Relaxed structures from a DFT study of these cases:
- bis(ethylcyclopentadienyl)ruthenium adsorbed on a full inhibitor layer of butanoic acid (bound by nPrCOOH + OH* → C4H7O2* + H2O; 0.7 per nm²) on methylated amorphous SiO2 (a model of SiOCH), with 2.8 Si-CH3 and 1.4 OH per nm²
- the reaction O-H* + Ru(EtCp)2 → O-Ru(EtCp)* + EtCpH (Ru(EtCp)2 = bis(ethylcyclopentadienyl)ruthenium) at a full inhibitor layer of butanoic acid (bound by nPrCOOH + OH* → C4H7O2* + H2O; 0.7 per nm²) on methylated amorphous SiO2 (a model of SiOCH), with 2.8 Si-CH3 and 1.4 OH per nm²
- the reaction [C4H7O2]* + Ru(EtCp)2 → EtCp* + [C4H7O2]Ru(EtCp) (Ru(EtCp)2 = bis(ethylcyclopentadienyl)ruthenium) at a full inhibitor layer of butanoic acid (bound by nPrCOOH + OH* → C4H7O2* + H2O; 0.7 per nm²) on methylated amorphous SiO2 (a model of SiOCH), with 2.8 Si-CH3 and 1.4 OH per nm²

They can include metastable forms and reference structures, such as a clean host or a free molecule. Learned potentials proposed many of the starting structures, and made any amorphous part.

A slab (C11H28O55Si29), relaxed in r2SCAN+rVV10 with the first 34 atoms held:
123
Lattice="12.0481 0 0 -0.1842 12.0409 0 0 0 30" pbc="T T F"
H 6.495 8.504 6
H 1.397 2.37 6.221
H 5.891 4.253 6.189
H 11.44 11.547 6.235
O 0.269 11.591 6.618
O 0.771 2.226 6.933
O 8.161 3.645 7.092
H 10.633 4.226 7.212
Si 6.606 3.958 7.436
Si 6.571 8.685 7.449
Si 0.771 0.764 7.654
O 7.192 10.182 7.744
H 2.94 4.14 7.884
Si 9.444 3.98 8.027
O 5.941 2.668 8.148
O 7.549 7.546 8.092
O 5.076 8.57 8.086
O 2.237 0.405 8.21
O 6.488 5.182 8.481
O 9.145 0.083 8.704
O 11.695 0.874 8.784
O 9.067 5.368 8.81
O 3.884 10.753 8.875
O 9.703 2.679 8.951
Si 7.654 6.183 8.968
Si 7.948 10.878 9.001
Si 3.326 0.06 9.346
Si 10.2 1.178 9.301
Si 4.285 9.267 9.312
O 8.806 9.659 9.647
O 2.968 8.441 9.835
O 6.863 11.426 10.101
O 5.329 9.28 10.562
O 2.308 11.819 10.685
Si 3.01 4.3 9.332
O 3.014 5.895 9.465
O 4.475 1.162 9.665
Si 5.367 2.516 9.668
O 4.376 3.74 9.992
O 1.791 3.617 10.16
O 7.307 6.472 10.514
Si 2.853 7.023 10.58
O 6.551 2.644 10.792
O 10.328 1.088 10.911
Si 9.207 9.487 11.21
O 1.415 6.789 11.296
O 10.686 10.044 11.456
O 11.738 3.234 11.588
O 4.143 7.028 11.577
Si 1.309 3.32 11.68
O 9.025 7.974 11.723
Si 7.091 11.465 11.714
O 9.056 3.138 11.914
Si 7.679 7.097 11.949
Si 4.973 8.398 11.916
Si 10.479 2.305 11.973
Si 7.576 2.418 12.032
Si 2.02 0.3 12.13
O 7.917 0.851 12.053
O 8.183 10.358 12.097
O 2.003 1.936 12.208
O 0.323 11.857 12.338
O 6.415 7.971 12.517
O 1.686 4.579 12.662
O 5.863 11.254 12.743
Si 1.155 6.127 12.761
Si 11.437 10.621 12.763
O 3.975 9.234 12.869
O 7.996 5.958 13.023
O 0.29 9.373 13.25
O 2.764 11.613 13.238
O 11.69 6.141 13.353
O 10.779 1.796 13.476
O 7.027 2.774 13.515
H 9.21 3.897 13.76
O 1.92 7.18 13.753
Si 3.357 10.274 13.949
O 10.396 11.234 13.861
Si 1.124 8.499 14.332
Si 5.952 11.253 14.408
Si 10.274 0.669 14.542
H 1.235 1.406 14.523
O 9.139 4.286 14.643
Si 8.481 5.782 14.57
H 7.059 9.135 14.717
H 8.272 10.403 14.735
O 8.707 1.005 14.767
O 6.168 0.742 14.911
Si 7.325 1.878 14.883
Si 11.277 6.521 14.924
O 9.684 6.832 14.932
O 2.251 9.517 14.874
O 4.527 10.7 14.951
C 7.267 10.15 15.061
H 3.558 1.858 15.231
H 6.199 5.513 15.411
O 0.026 7.904 15.358
H 1.812 0.148 15.587
C 1.526 1.207 15.56
C 7.078 6.082 15.715
H 6.816 7.141 15.692
H 2.484 3.131 15.825
H 11.406 4.226 15.8
C 2.729 2.07 15.908
H 0.852 5.133 16.087
C 11.809 5.198 16.076
C 11.103 0.633 16.23
H 7.231 10.154 16.154
C 0.332 1.402 16.425
H 6.29 3.437 16.449
H 11.12 11.597 16.356
C 7.17 2.792 16.464
H 8.049 3.383 16.705
H 7.323 5.824 16.746
H 3.071 1.877 16.927
H 11.486 5.423 17.096
C 10.226 1.12 17.342
H 7.015 2.052 17.252
H 9.225 0.76 17.52
C 0.178 2.218 17.492
H 0.926 2.897 17.877
C 10.897 2.049 18.052
H 10.52 2.578 18.917

A molecule (C11H16O2Ru), relaxed in r2SCAN+rVV10:
30
C11H16O2Ru
C 1.838 -2.103 -2.533
C 1.124 -1.115 -3.446
C -0.251 -0.729 -2.922
C -0.207 0.108 -1.662
O -1.381 0.168 -1.036
O 0.785 0.685 -1.273
H 2.817 -2.376 -2.93
H 1.987 -1.673 -1.542
H 1.257 -3.022 -2.421
H 1.012 -1.547 -4.444
H 1.727 -0.211 -3.553
H -0.805 -0.139 -3.66
H -0.869 -1.61 -2.726
Ru -1.874 0.841 0.714
C -1.492 0.466 2.746
C -0.367 1.123 2.119
C 1.03 0.618 1.991
C 1.128 -0.896 1.847
C -0.856 2.391 1.639
C -2.247 2.501 1.982
C -2.629 1.324 2.683
H -1.481 -0.527 3.171
H 1.483 1.097 1.122
H 1.594 0.944 2.875
H 0.556 -1.231 0.979
H 0.747 -1.414 2.729
H 2.165 -1.199 1.706
H -0.272 3.117 1.091
H -2.9 3.321 1.722
H -3.621 1.09 3.035

A molecule (C11H16O2Ru), relaxed in r2SCAN+rVV10:
30
C11H16O2Ru
C -1.427 0.886 -4.937
C -1.284 1.093 -3.435
C -0.864 -0.186 -2.727
C -0.692 -0.057 -1.245
O -0.426 -1.089 -0.542
O -0.795 1.067 -0.66
H -1.729 1.807 -5.437
H -0.484 0.56 -5.381
H -2.177 0.124 -5.161
H -2.226 1.445 -3.01
H -0.551 1.875 -3.228
H -1.58 -0.996 -2.899
H 0.088 -0.561 -3.121
Ru -0.499 0.098 1.226
C -0.1 -0.987 3.006
C 0.97 -0.082 2.692
C 2.394 -0.43 2.415
C 2.579 -1.796 1.764
C 0.42 1.259 2.708
C -0.97 1.177 2.993
C -1.293 -0.216 3.144
H -0.033 -2.062 3.052
H 2.819 0.35 1.776
H 2.953 -0.388 3.359
H 1.993 -1.866 0.846
H 2.259 -2.6 2.429
H 3.628 -1.968 1.52
H 0.976 2.161 2.494
H -1.665 2 3.039
H -2.282 -0.615 3.319
